Relaxed structures from a DFT study of interstitial Al at the Si core of the basal 90° Shockley partial in SiC (P63mc)

They can include metastable forms and reference structures, such as a clean host or a free molecule. Learned potentials proposed many of the starting structures, and made any amorphous part.

The defect in the dipole's cell (AlC448Si448, charge -1), relaxed in r2SCAN:
897
Lattice="19.5527 -20.1928 -1.5565 17.7566 20.1928 1.5522 0 0 12.3107" pbc="T T T"
Si 8.976 -2.389 -0.185
C 8.891 -5.51 -0.063
C 17.601 -17.965 0
Si 19.385 -17.341 0
C 19.462 -15.448 -0.006
Si 15.939 -14.803 -0.005
Si 21.248 -14.821 -0.009
C 15.968 -12.912 -0.009
C 21.284 -12.919 -0.013
Si 14.201 -12.287 -0.01
Si 19.511 -12.289 -0.011
Si 24.854 -12.299 -0.022
C 14.2 -10.412 -0.013
C 19.516 -10.398 -0.012
C 24.865 -10.387 -0.019
Si 12.424 -9.802 -0.014
Si 17.737 -9.77 -0.012
Si 23.081 -9.749 -0.016
Si 28.433 -9.744 -0.021
C 12.406 -7.926 -0.02
C 17.711 -7.878 -0.013
C 23.068 -7.841 -0.017
C 28.448 -7.813 -0.016
Si 8.883 -7.361 -0.036
Si 14.164 -7.291 -0.014
Si 19.479 -7.243 -0.014
Si 24.85 -7.184 -0.018
Si 30.254 -7.21 -0.006
C 14.121 -5.413 -0.012
C 19.417 -5.354 -0.014
C 24.809 -5.28 -0.02
C 30.307 -5.318 0.006
Si 10.643 -4.893 -0.021
Si 5.419 -4.815 -0.02
Si 15.863 -4.753 -0.011
Si 21.18 -4.704 -0.018
Si 32.142 -4.713 0.009
Si 26.594 -4.575 0.005
C 10.652 -3.06 -0.012
C 5.506 -2.929 -0.017
C 15.758 -2.861 -0.006
C 21.047 -2.81 -0.02
Si 13.978 -2.257 -0.001
Si 3.809 -2.238 0.014
Si 19.235 -2.197 -0.013
Si 24.536 -2.102 0.016
C 13.77 -0.368 0.023
C 19.018 -0.312 -0.008
C 36.048 -0.305 0.01
C 30.808 -0.246 0
C 32.389 -2.824 0.059
C 26.383 -2.668 0.1
Si 30.67 -2.199 0.068
C 4.072 -0.344 0.076
Si 5.943 0.246 0.124
Si 11.981 0.228 0.067
Si 27.275 0.411 0.282
Si 9.403 0.205 1.2
C 8.079 -3.031 1.363
Si 25.106 0.501 1.36
C 8.964 2.097 1.412
C 20.249 -17.978 1.542
C 22.126 -15.462 1.532
C 16.811 -15.435 1.533
Si 18.587 -14.81 1.531
Si 23.924 -14.844 1.522
C 13.323 -12.892 1.531
C 18.623 -12.914 1.528
C 23.955 -12.932 1.52
Si 16.854 -12.287 1.529
Si 22.179 -12.29 1.525
C 11.545 -10.422 1.526
C 16.855 -10.404 1.526
C 22.188 -10.391 1.524
C 27.54 -10.397 1.518
Si 9.77 -9.818 1.522
Si 15.079 -9.785 1.527
Si 20.404 -9.761 1.526
Si 25.76 -9.739 1.52
C 9.762 -7.951 1.51
C 15.055 -7.901 1.524
C 20.382 -7.863 1.525
C 25.761 -7.817 1.52
Si 11.526 -7.334 1.524
Si 16.815 -7.262 1.526
Si 22.158 -7.221 1.522
Si 27.55 -7.161 1.521
C 6.264 -5.46 1.516
C 11.505 -5.471 1.527
C 16.758 -5.377 1.527
C 22.099 -5.33 1.522
C 27.556 -5.237 1.524
Si 8.034 -4.881 1.457
Si 13.235 -4.793 1.526
Si 18.51 -4.728 1.525
Si 23.872 -4.663 1.52
Si 29.404 -4.653 1.529
C 2.916 -2.873 1.546
C 13.159 -2.901 1.537
C 18.386 -2.836 1.527
C 23.701 -2.774 1.541
C 29.516 -2.761 1.525
Si 6.383 -2.359 1.527
Si 11.392 -2.314 1.523
Si 16.59 -2.219 1.535
Si 21.887 -2.172 1.532
Si 27.68 -2.03 1.547
C 21.642 -0.291 1.527
Si 19.857 0.329 1.536
C 14.366 2.178 1.546
C 19.698 2.223 1.537
C 24.907 2.363 1.528
Si 5.189 2.802 1.546
Si 10.746 2.76 1.513
Si 16.137 2.822 1.541
Si 21.444 2.867 1.535
C 5.252 4.703 1.536
C 10.683 4.663 1.529
C 16.056 4.713 1.539
C 21.379 4.753 1.541
C 31.923 4.77 1.549
Si 7.058 5.316 1.508
Si 12.463 5.319 1.537
Si 17.827 5.355 1.538
Si 23.134 5.405 1.55
C 7.078 7.239 1.525
C 12.44 7.229 1.539
C 17.793 7.251 1.54
C 23.11 7.284 1.547
C 28.421 7.307 1.544
Si 10.652 7.862 1.536
Si 16.01 7.869 1.541
Si 21.336 7.886 1.542
Si 26.646 7.902 1.546
C 10.658 9.779 1.542
C 16.009 9.763 1.544
C 21.328 9.764 1.541
C 26.642 9.766 1.537
Si 14.233 10.401 1.545
Si 19.559 10.394 1.543
Si 24.867 10.376 1.539
C 24.867 12.244 1.535
C 19.579 12.285 1.546
Si 21.354 12.895 1.543
C 21.402 14.778 1.545
Si 33.237 -2.179 1.587
C 11.149 -0.423 1.589
C 1.371 -0.316 1.561
C 16.366 -0.333 1.553
C 33.443 -0.287 1.553
Si 3.171 0.305 1.573
Si 14.552 0.284 1.579
Si 35.214 0.335 1.553
Si 29.956 0.374 1.561
C 3.365 2.197 1.555
C 30.089 2.277 1.566
Si 26.664 2.942 1.586
Si 31.862 2.882 1.554
C 26.661 4.817 1.568
Si 28.417 5.438 1.551
C 14.263 12.305 1.551
Si 16.052 12.926 1.551
C 16.122 14.819 1.557
Si 17.916 15.447 1.556
C 18.049 17.343 1.564
Si 16.308 17.991 1.569
C 6.754 -0.522 1.76
C 28.179 -0.214 1.846
C 8.282 -0.528 2.473
Si 8.813 -2.36 2.906
Si 8.883 -7.347 3.045
C 8.88 -5.486 3.02
Si 10.617 -4.838 3.048
C 26.572 -2.672 3.043
Si 24.663 -2.11 3.021
C 24.384 -0.234 2.977
Si 22.535 0.357 3.03
Si 7.942 2.724 2.972
C 7.954 4.648 3.025
C 17.588 -17.966 3.077
Si 19.377 -17.341 3.077
C 19.458 -15.448 3.072
Si 15.95 -14.788 3.073
Si 21.245 -14.82 3.068
C 15.975 -12.903 3.07
C 21.283 -12.918 3.064
Si 14.204 -12.288 3.071
Si 19.51 -12.289 3.067
Si 24.856 -12.301 3.056
C 14.202 -10.414 3.067
C 19.516 -10.397 3.066
C 24.866 -10.39 3.059
Si 12.427 -9.806 3.064
Si 17.736 -9.772 3.066
Si 23.082 -9.748 3.062
Si 28.433 -9.746 3.059
C 12.412 -7.936 3.058
C 17.71 -7.879 3.065
C 23.072 -7.838 3.061
C 28.444 -7.816 3.065
Si 14.166 -7.292 3.061
Si 19.479 -7.243 3.064
Si 24.856 -7.184 3.059
Si 30.243 -7.199 3.077
C 14.123 -5.414 3.061
C 19.417 -5.356 3.064
C 24.825 -5.275 3.054
C 30.278 -5.285 3.09
Si 5.42 -4.821 3.066
Si 15.861 -4.752 3.066
Si 21.18 -4.706 3.061
Si 32.11 -4.698 3.083
Si 26.622 -4.595 3.055
C 5.513 -2.943 3.074
C 10.576 -2.942 3.054
C 15.751 -2.858 3.07
C 21.037 -2.817 3.065
C 32.223 -2.802 3.095
Si 13.966 -2.251 3.08
Si 3.807 -2.248 3.085
Si 19.231 -2.201 3.068
Si 30.438 -2.105 3.092
C 13.681 -0.368 3.135
C 3.989 -0.349 3.115
C 19.011 -0.316 3.066
C 36.05 -0.303 3.101
C 30.853 -0.245 3.06
Si 5.777 0.243 3.148
Si 0.537 0.322 3.109
Si 17.221 0.31 3.08
Si 32.596 0.356 3.081
C 6.074 2.135 3.069
C 11.652 2.121 3.083
C 17.049 2.204 3.077
C 22.338 2.246 3.068
C 32.723 2.252 3.09
Si 2.499 2.834 3.098
Si 13.441 2.784 3.086
Si 18.805 2.844 3.073
Si 24.065 2.914 3.08
Si 34.495 2.867 3.087
Si 29.278 2.985 3.102
C 13.368 4.683 3.077
C 18.726 4.731 3.076
C 24.021 4.792 3.09
C 29.299 4.841 3.088
Si 9.756 5.286 3.063
Si 15.148 5.336 3.078
Si 20.488 5.374 3.077
Si 25.777 5.427 3.098
Si 31.068 5.425 3.087
C 9.756 7.215 3.074
C 15.118 7.238 3.08
C 20.455 7.263 3.079
C 25.765 7.299 3.087
Si 7.978 7.875 3.067
Si 13.331 7.862 3.08
Si 18.678 7.877 3.079
Si 23.991 7.897 3.083
Si 29.305 7.905 3.083
C 13.335 9.765 3.084
C 18.673 9.764 3.081
C 23.983 9.765 3.078
Si 11.558 10.42 3.084
Si 16.901 10.397 3.084
Si 22.212 10.386 3.08
C 11.583 12.334 3.094
C 16.929 12.294 3.089
C 22.221 12.267 3.081
Si 13.383 12.942 3.095
Si 18.709 12.915 3.087
Si 23.994 12.863 3.073
C 13.451 14.834 3.108
C 18.773 14.804 3.093
Si 20.556 15.425 3.088
Si 15.26 15.46 3.104
C 15.423 17.354 3.126
Si 18.943 17.978 3.105
Si 11.81 0.219 3.184
C 27.528 2.373 3.16
Si 27.884 0.567 3.503
Si 8.343 0.215 4.293
C 8.066 -3.011 4.496
Si 29.985 0.533 4.517
C 8.795 2.084 4.502
C 20.244 -17.977 4.614
C 22.124 -15.461 4.606
C 16.807 -15.439 4.613
Si 18.585 -14.812 4.611
Si 23.922 -14.843 4.597
C 13.318 -12.9 4.61
C 18.622 -12.916 4.607
C 23.954 -12.932 4.595
Si 16.854 -12.287 4.609
Si 22.178 -12.29 4.602
C 11.546 -10.421 4.604
C 16.855 -10.404 4.607
C 22.188 -10.39 4.601
C 27.539 -10.399 4.596
Si 9.77 -9.819 4.598
Si 15.078 -9.784 4.605
Si 20.405 -9.76 4.603
Si 25.76 -9.741 4.599
C 9.763 -7.954 4.583
C 15.053 -7.899 4.603
C 20.385 -7.86 4.602
C 25.759 -7.818 4.6
Si 11.524 -7.332 4.588
Si 16.814 -7.262 4.604
Si 22.163 -7.217 4.6
Si 27.546 -7.163 4.605
C 6.265 -5.467 4.598
C 11.503 -5.466 4.581
C 16.756 -5.378 4.604
C 22.111 -5.322 4.598
C 27.535 -5.233 4.612
Si 8.026 -4.873 4.556
Si 13.241 -4.804 4.6
Si 18.507 -4.73 4.602
Si 23.893 -4.659 4.592
Si 29.347 -4.596 4.614
C 2.924 -2.868 4.627
C 13.173 -2.923 4.609
C 18.375 -2.838 4.601
C 23.786 -2.761 4.577
C 29.353 -2.626 4.621
Si 11.411 -2.367 4.623
Si 6.388 -2.3 4.61
Si 16.586 -2.22 4.609
Si 21.921 -2.171 4.586
Si 33.158 -2.177 4.627
Si 27.365 -2.053 4.649
C 16.375 -0.334 4.615
C 21.663 -0.291 4.563
C 33.396 -0.285 4.633
Si 14.575 0.286 4.635
Si 19.865 0.327 4.59
Si 35.188 0.334 4.634
Si 25.093 0.386 4.579
C 3.38 2.192 4.639
C 14.381 2.18 4.618
C 19.7 2.221 4.607
C 24.943 2.286 4.621
C 30.148 2.388 4.637
Si 10.677 2.688 4.597
Si 5.209 2.788 4.63
Si 16.143 2.825 4.615
Si 21.447 2.864 4.604
Si 31.896 2.929 4.631
C 10.65 4.623 4.608
C 5.26 4.693 4.616
C 16.06 4.715 4.615
C 21.38 4.751 4.613
C 26.652 4.831 4.648
C 31.942 4.803 4.626
Si 7.065 5.303 4.587
Si 12.446 5.299 4.614
Si 17.828 5.357 4.614
Si 23.132 5.41 4.617
Si 28.419 5.434 4.634
C 7.081 7.231 4.602
C 12.432 7.218 4.616
C 17.793 7.251 4.617
C 23.109 7.287 4.619
C 28.421 7.305 4.625
Si 10.65 7.861 4.614
Si 16.011 7.869 4.618
Si 21.335 7.887 4.618
Si 26.646 7.903 4.624
C 10.657 9.777 4.619
C 16.01 9.762 4.622
C 21.328 9.765 4.619
C 26.641 9.765 4.614
Si 14.234 10.401 4.624
Si 19.559 10.393 4.621
Si 24.868 10.379 4.615
C 24.868 12.25 4.611
C 14.266 12.304 4.632
C 19.579 12.283 4.624
Si 16.054 12.925 4.631
Si 21.353 12.894 4.621
C 16.125 14.816 4.639
C 21.402 14.776 4.624
Si 17.918 15.447 4.636
C 18.054 17.345 4.65
C 6.602 -0.402 4.689
C 1.391 -0.316 4.654
Si 3.201 0.3 4.674
Si 26.658 2.969 4.672
Si 16.312 17.992 4.656
C 11.017 -0.537 4.833
C 26.859 -0.229 4.807
C 9.48 -0.556 5.513
Si 8.976 -2.389 5.971
C 19.46 -15.449 6.15
Si 21.247 -14.821 6.146
C 15.967 -12.913 6.147
C 21.284 -12.919 6.142
Si 14.201 -12.287 6.147
Si 19.51 -12.289 6.144
Si 24.853 -12.301 6.134
C 14.199 -10.412 6.144
C 19.516 -10.398 6.142
C 24.864 -10.39 6.138
Si 12.424 -9.802 6.142
Si 17.737 -9.771 6.144
Si 23.081 -9.749 6.14
Si 28.433 -9.749 6.137
C 12.406 -7.926 6.136
C 17.71 -7.879 6.142
C 23.069 -7.84 6.14
C 28.444 -7.82 6.142
Si 8.883 -7.361 6.12
Si 14.164 -7.291 6.142
Si 19.479 -7.243 6.141
Si 24.853 -7.187 6.14
Si 30.242 -7.198 6.14
C 8.891 -5.51 6.092
C 14.12 -5.413 6.144
C 19.416 -5.355 6.139
C 24.818 -5.278 6.14
C 30.272 -5.283 6.141
Si 10.643 -4.893 6.135
Si 5.42 -4.816 6.136
Si 15.862 -4.753 6.144
Si 21.179 -4.705 6.132
C 10.652 -3.06 6.144
C 5.509 -2.929 6.139
C 15.755 -2.862 6.149
C 21.034 -2.814 6.114
Si 19.228 -2.199 6.131
Si 24.612 -2.11 6.145
C 19.012 -0.313 6.133
C 24.203 -0.253 6.088
C 30.68 -0.224 6.117
Si 22.456 0.351 6.113
Si 32.522 0.363 6.147
C 11.679 2.122 6.139
C 22.322 2.249 6.141
Si 7.953 2.728 6.09
Si 13.453 2.796 6.149
Si 18.803 2.842 6.147
Si 24.047 2.932 6.143
C 7.958 4.651 6.125
Si 9.757 5.289 6.143
Si 7.978 7.874 6.144
C 17.593 -17.966 6.152
Si 19.381 -17.342 6.154
Si 15.937 -14.804 6.15
Si 32.1 -4.691 6.153
Si 26.614 -4.608 6.171
C 32.194 -2.787 6.155
C 26.556 -2.686 6.218
Si 13.976 -2.257 6.154
Si 3.813 -2.239 6.17
Si 30.392 -2.11 6.154
C 13.769 -0.369 6.178
C 4.075 -0.344 6.233
C 36.043 -0.304 6.164
Si 11.981 0.228 6.223
Si 0.524 0.323 6.177
Si 17.211 0.31 6.154
C 6.105 2.144 6.185
C 17.046 2.204 6.154
C 27.496 2.349 6.227
C 32.708 2.251 6.169
Si 2.495 2.837 6.171
Si 29.258 2.932 6.185
Si 34.489 2.863 6.169
C 13.373 4.689 6.153
C 18.726 4.73 6.151
C 24.013 4.803 6.15
C 29.286 4.809 6.175
Si 15.151 5.339 6.153
Si 20.488 5.373 6.151
Si 25.771 5.439 6.176
Si 31.058 5.412 6.166
C 9.757 7.216 6.151
C 15.119 7.24 6.156
C 20.456 7.262 6.155
C 25.762 7.306 6.165
Si 13.331 7.861 6.155
Si 18.679 7.877 6.157
Si 23.988 7.9 6.158
Si 29.305 7.907 6.162
C 13.334 9.764 6.159
C 18.674 9.763 6.159
C 23.982 9.767 6.155
Si 11.557 10.419 6.159
Si 16.902 10.396 6.161
Si 22.212 10.387 6.157
C 11.582 12.335 6.165
C 16.931 12.292 6.166
C 22.222 12.266 6.159
Si 13.38 12.947 6.168
Si 18.711 12.914 6.165
Si 23.995 12.86 6.153
C 13.438 14.845 6.176
C 18.776 14.804 6.17
Si 20.558 15.427 6.167
Si 15.248 15.463 6.174
C 15.371 17.361 6.182
Si 18.953 17.979 6.184
Si 5.944 0.246 6.28
Si 27.135 0.529 6.518
Si 9.403 0.205 7.356
C 8.08 -3.031 7.519
Si 8.034 -4.882 7.613
C 23.676 -2.783 7.628
C 21.618 -0.291 7.649
Si 25.03 0.536 7.568
C 8.964 2.097 7.568
C 20.247 -17.979 7.695
C 22.125 -15.463 7.687
C 16.808 -15.438 7.689
Si 18.586 -14.811 7.687
Si 23.923 -14.844 7.678
C 13.321 -12.897 7.687
C 18.622 -12.915 7.684
C 23.955 -12.932 7.676
Si 16.852 -12.29 7.684
Si 22.178 -12.291 7.68
C 11.545 -10.423 7.683
C 16.855 -10.406 7.682
C 22.188 -10.392 7.679
C 27.54 -10.398 7.676
Si 9.77 -9.818 7.679
Si 15.078 -9.786 7.682
Si 20.403 -9.763 7.681
Si 25.759 -9.742 7.677
C 9.762 -7.952 7.666
C 15.055 -7.902 7.679
C 20.38 -7.865 7.68
C 25.759 -7.822 7.679
Si 11.526 -7.334 7.68
Si 16.814 -7.262 7.681
Si 22.155 -7.224 7.679
Si 27.549 -7.173 7.686
C 6.264 -5.461 7.672
C 11.505 -5.471 7.683
C 16.758 -5.377 7.682
C 22.093 -5.333 7.675
C 27.553 -5.255 7.694
Si 13.235 -4.793 7.682
Si 18.51 -4.728 7.678
Si 23.863 -4.671 7.67
Si 29.396 -4.657 7.706
C 2.915 -2.873 7.699
C 13.159 -2.901 7.693
C 18.385 -2.835 7.677
C 29.474 -2.763 7.741
Si 6.384 -2.359 7.683
Si 11.392 -2.314 7.679
Si 16.589 -2.218 7.689
Si 21.87 -2.172 7.651
Si 33.193 -2.178 7.675
C 11.149 -0.423 7.745
C 1.371 -0.317 7.713
C 16.366 -0.332 7.705
C 33.397 -0.283 7.675
Si 3.171 0.304 7.728
Si 14.552 0.284 7.733
Si 19.844 0.33 7.673
Si 35.19 0.335 7.693
Si 29.932 0.377 7.707
C 3.364 2.197 7.71
C 14.366 2.178 7.701
C 19.692 2.224 7.684
C 30.08 2.274 7.724
C 24.882 2.395 7.701
Si 5.189 2.802 7.701
Si 10.746 2.76 7.669
Si 16.137 2.822 7.694
Si 21.437 2.869 7.679
Si 31.856 2.881 7.711
C 5.252 4.703 7.691
C 10.683 4.663 7.684
C 16.056 4.713 7.693
C 21.377 4.755 7.689
C 26.651 4.846 7.725
C 31.919 4.769 7.706
Si 7.058 5.316 7.663
Si 12.464 5.319 7.692
Si 17.827 5.355 7.692
Si 23.13 5.412 7.692
Si 28.417 5.443 7.709
C 7.078 7.238 7.68
C 12.44 7.228 7.695
C 17.793 7.25 7.695
C 23.109 7.288 7.695
C 28.421 7.311 7.701
Si 10.652 7.86 7.691
Si 16.01 7.869 7.696
Si 21.335 7.887 7.695
Si 26.645 7.905 7.703
C 10.657 9.776 7.696
C 16.009 9.762 7.699
C 21.328 9.765 7.696
C 26.641 9.768 7.693
Si 14.233 10.401 7.699
Si 19.559 10.394 7.699
Si 24.866 10.376 7.694
C 24.867 12.245 7.69
C 14.264 12.304 7.703
C 19.58 12.284 7.702
Si 16.053 12.926 7.704
Si 21.354 12.895 7.699
C 16.121 14.818 7.707
C 21.404 14.777 7.701
Si 17.915 15.447 7.708
C 18.045 17.343 7.712
Si 16.301 17.992 7.711
Si 27.643 -2.098 7.759
C 28.153 -0.253 7.838
Si 26.639 2.99 7.75
C 6.755 -0.522 7.916
C 8.283 -0.528 8.629
C 26.357 -2.712 9.074
Si 8.813 -2.36 9.062
Si 24.532 -2.11 9.127
C 24.248 -0.227 9.117
Si 7.942 2.724 9.127
C 17.593 -17.967 9.231
Si 19.38 -17.341 9.231
C 19.458 -15.448 9.226
Si 15.946 -14.795 9.229
Si 21.245 -14.82 9.223
C 15.972 -12.908 9.225
C 21.283 -12.919 9.22
Si 14.202 -12.29 9.226
Si 19.509 -12.289 9.222
Si 24.856 -12.301 9.212
C 14.202 -10.415 9.222
C 19.515 -10.399 9.221
C 24.866 -10.389 9.217
Si 12.427 -9.807 9.22
Si 17.736 -9.772 9.221
Si 23.08 -9.752 9.218
Si 28.434 -9.745 9.218
C 12.413 -7.936 9.214
C 17.709 -7.88 9.22
C 23.065 -7.845 9.217
C 28.448 -7.816 9.225
Si 8.883 -7.348 9.201
Si 14.166 -7.292 9.217
Si 19.477 -7.244 9.219
Si 24.847 -7.192 9.217
Si 30.251 -7.207 9.226
C 8.88 -5.486 9.176
C 14.124 -5.414 9.216
C 19.414 -5.355 9.218
C 24.802 -5.293 9.213
C 30.3 -5.311 9.232
Si 5.419 -4.821 9.221
Si 10.618 -4.838 9.203
Si 15.863 -4.751 9.221
Si 21.176 -4.706 9.214
Si 32.127 -4.7 9.23
Si 26.586 -4.607 9.208
C 5.511 -2.943 9.229
C 10.576 -2.942 9.21
C 15.755 -2.857 9.227
C 21.038 -2.814 9.206
C 32.322 -2.81 9.206
Si 13.968 -2.251 9.236
Si 3.804 -2.248 9.239
Si 19.231 -2.198 9.217
Si 30.569 -2.154 9.237
C 19.008 -0.313 9.215
C 36.038 -0.303 9.239
C 30.837 -0.25 9.207
Si 17.219 0.311 9.233
Si 22.458 0.364 9.17
Si 32.59 0.352 9.228
C 6.074 2.134 9.224
C 11.653 2.121 9.239
C 17.048 2.205 9.231
C 32.718 2.246 9.245
C 22.305 2.256 9.219
Si 13.442 2.784 9.241
Si 18.802 2.845 9.225
Si 34.493 2.864 9.243
Si 24.019 2.959 9.234
C 7.954 4.647 9.181
C 13.369 4.682 9.233
C 18.726 4.732 9.23
C 24.004 4.822 9.239
C 29.293 4.83 9.245
Si 9.757 5.285 9.219
Si 15.149 5.336 9.234
Si 20.488 5.375 9.23
Si 31.062 5.418 9.244
C 9.756 7.214 9.229
C 15.118 7.238 9.235
C 20.456 7.264 9.234
C 25.762 7.304 9.246
Si 7.978 7.874 9.223
Si 13.331 7.862 9.235
Si 18.679 7.877 9.234
Si 23.988 7.898 9.238
Si 29.304 7.904 9.241
C 13.334 9.766 9.238
C 18.673 9.764 9.237
C 23.982 9.766 9.234
Si 11.557 10.422 9.234
Si 16.901 10.397 9.238
Si 22.211 10.387 9.235
C 11.581 12.338 9.236
C 16.929 12.294 9.242
C 22.221 12.267 9.237
Si 13.38 12.948 9.239
Si 18.709 12.915 9.241
Si 23.994 12.863 9.229
C 13.442 14.843 9.24
C 18.773 14.804 9.245
Si 20.556 15.425 9.242
Si 15.251 15.464 9.243
C 15.394 17.36 9.238
C 13.684 -0.368 9.291
C 3.988 -0.349 9.27
Si 5.776 0.243 9.303
Si 11.811 0.219 9.34
Si 0.53 0.321 9.255
C 27.51 2.374 9.286
Si 2.498 2.834 9.252
Si 29.258 2.972 9.252
Si 25.768 5.435 9.261
Si 18.942 17.978 9.254
Si 27.724 0.527 9.496
Si 8.343 0.215 10.449
C 9.764 -7.954 10.739
Si 11.525 -7.332 10.744
C 11.504 -5.466 10.736
Si 8.025 -4.873 10.711
Si 23.874 -4.667 10.749
C 8.064 -3.011 10.651
C 23.738 -2.766 10.73
Si 21.896 -2.165 10.743
Si 26.73 -1.942 10.69
C 21.632 -0.285 10.726
Si 24.915 0.488 10.705
Si 30.02 0.528 10.711
C 8.795 2.084 10.658
Si 7.065 5.303 10.743
C 20.247 -17.977 10.77
C 22.125 -15.46 10.761
C 16.81 -15.438 10.768
Si 18.587 -14.811 10.766
Si 23.923 -14.843 10.753
C 13.318 -12.904 10.765
C 18.623 -12.915 10.762
C 23.954 -12.932 10.751
Si 16.853 -12.289 10.764
Si 22.178 -12.291 10.757
C 11.546 -10.423 10.759
C 16.855 -10.405 10.761
C 22.187 -10.392 10.757
C 27.539 -10.399 10.752
Si 9.771 -9.819 10.753
Si 15.079 -9.784 10.76
Si 20.404 -9.762 10.759
Si 25.763 -9.736 10.754
C 15.054 -7.899 10.758
C 20.381 -7.863 10.758
C 25.765 -7.81 10.756
Si 16.814 -7.261 10.759
Si 22.157 -7.221 10.756
Si 27.554 -7.135 10.76
C 6.264 -5.467 10.753
C 16.757 -5.376 10.759
C 22.098 -5.327 10.753
C 27.558 -5.176 10.764
Si 13.242 -4.804 10.756
Si 18.51 -4.728 10.758
Si 29.444 -4.597 10.78
C 2.917 -2.867 10.78
C 13.175 -2.923 10.764
C 18.386 -2.835 10.759
C 29.899 -2.801 10.823
Si 11.412 -2.367 10.779
Si 6.387 -2.3 10.765
Si 16.592 -2.219 10.766
Si 33.22 -2.185 10.774
C 6.601 -0.402 10.845
C 1.385 -0.316 10.804
C 16.381 -0.332 10.773
C 33.414 -0.289 10.778
C 26.586 -0.077 10.771
Si 3.197 0.3 10.827
Si 14.578 0.286 10.791
Si 19.848 0.33 10.75
Si 35.197 0.333 10.783
C 3.379 2.192 10.794
C 14.382 2.18 10.775
C 19.689 2.223 10.765
C 24.87 2.356 10.765
C 30.122 2.365 10.792
Si 10.678 2.688 10.752
Si 5.208 2.787 10.785
Si 16.145 2.825 10.771
Si 21.432 2.87 10.764
Si 26.635 2.935 10.826
Si 31.891 2.911 10.788
C 10.651 4.623 10.764
C 5.259 4.693 10.771
C 16.061 4.715 10.771
C 21.375 4.755 10.77
C 26.647 4.812 10.801
C 31.934 4.787 10.783
Si 12.447 5.299 10.769
Si 17.83 5.357 10.771
Si 23.126 5.418 10.779
Si 28.412 5.425 10.791
C 7.081 7.23 10.758
C 12.433 7.218 10.772
C 17.794 7.251 10.773
C 23.106 7.292 10.777
C 28.419 7.299 10.78
Si 10.651 7.862 10.768
Si 16.011 7.87 10.773
Si 21.334 7.889 10.774
Si 26.646 7.901 10.782
C 10.658 9.779 10.773
C 16.009 9.763 10.776
C 21.326 9.766 10.774
C 26.641 9.764 10.771
Si 14.233 10.403 10.776
Si 19.558 10.395 10.776
Si 24.868 10.377 10.772
C 24.868 12.248 10.767
C 14.263 12.307 10.779
C 19.578 12.284 10.78
Si 16.052 12.928 10.78
Si 21.353 12.894 10.777
C 16.121 14.821 10.783
C 21.401 14.776 10.779
Si 17.915 15.449 10.785
C 18.046 17.346 10.791
Si 16.302 17.992 10.787
C 11.018 -0.537 10.989
Al 28.709 -1.308 11.243
C 9.48 -0.556 11.668
C 24.156 -0.242 12.246
Si 7.953 2.728 12.246
Si 0.526 0.323 12.332
Si 17.214 0.31 12.316
Si 22.431 0.36 12.285
Si 32.592 0.355 12.328
C 6.104 2.144 12.34
C 11.679 2.122 12.295
C 17.046 2.204 12.313
C 32.722 2.248 12.326
C 22.307 2.255 12.303
Si 2.496 2.837 12.327
Si 13.454 2.796 12.305
Si 18.803 2.842 12.309
Si 24.03 2.947 12.309
Si 29.245 2.922 12.345
Si 34.497 2.864 12.325
C 7.958 4.651 12.28
C 13.374 4.69 12.308
C 18.726 4.73 12.31
C 24.007 4.813 12.317
C 29.285 4.801 12.328
Si 9.757 5.29 12.298
Si 15.152 5.339 12.308
Si 20.488 5.373 12.312
Si 25.774 5.424 12.335
Si 31.055 5.407 12.322
C 9.757 7.217 12.306
C 15.12 7.24 12.311
C 20.456 7.263 12.313
C 25.764 7.297 12.322
Si 7.978 7.874 12.3
Si 13.332 7.861 12.31
Si 18.679 7.877 12.313
Si 23.989 7.895 12.317
Si 29.304 7.903 12.316
C 13.337 9.764 12.313
C 18.673 9.764 12.315
C 23.983 9.764 12.312
Si 11.559 10.418 12.314
Si 16.901 10.398 12.316
Si 22.212 10.386 12.313
C 11.587 12.328 12.32
C 16.928 12.295 12.32
C 22.221 12.266 12.314
Si 13.383 12.944 12.321
Si 18.708 12.916 12.319
Si 23.994 12.86 12.308
C 13.451 14.84 12.326
C 18.771 14.806 12.323
Si 20.555 15.428 12.321
Si 15.259 15.462 12.327
C 15.412 17.356 12.331
Si 18.944 17.979 12.336
C 27.504 2.303 12.363
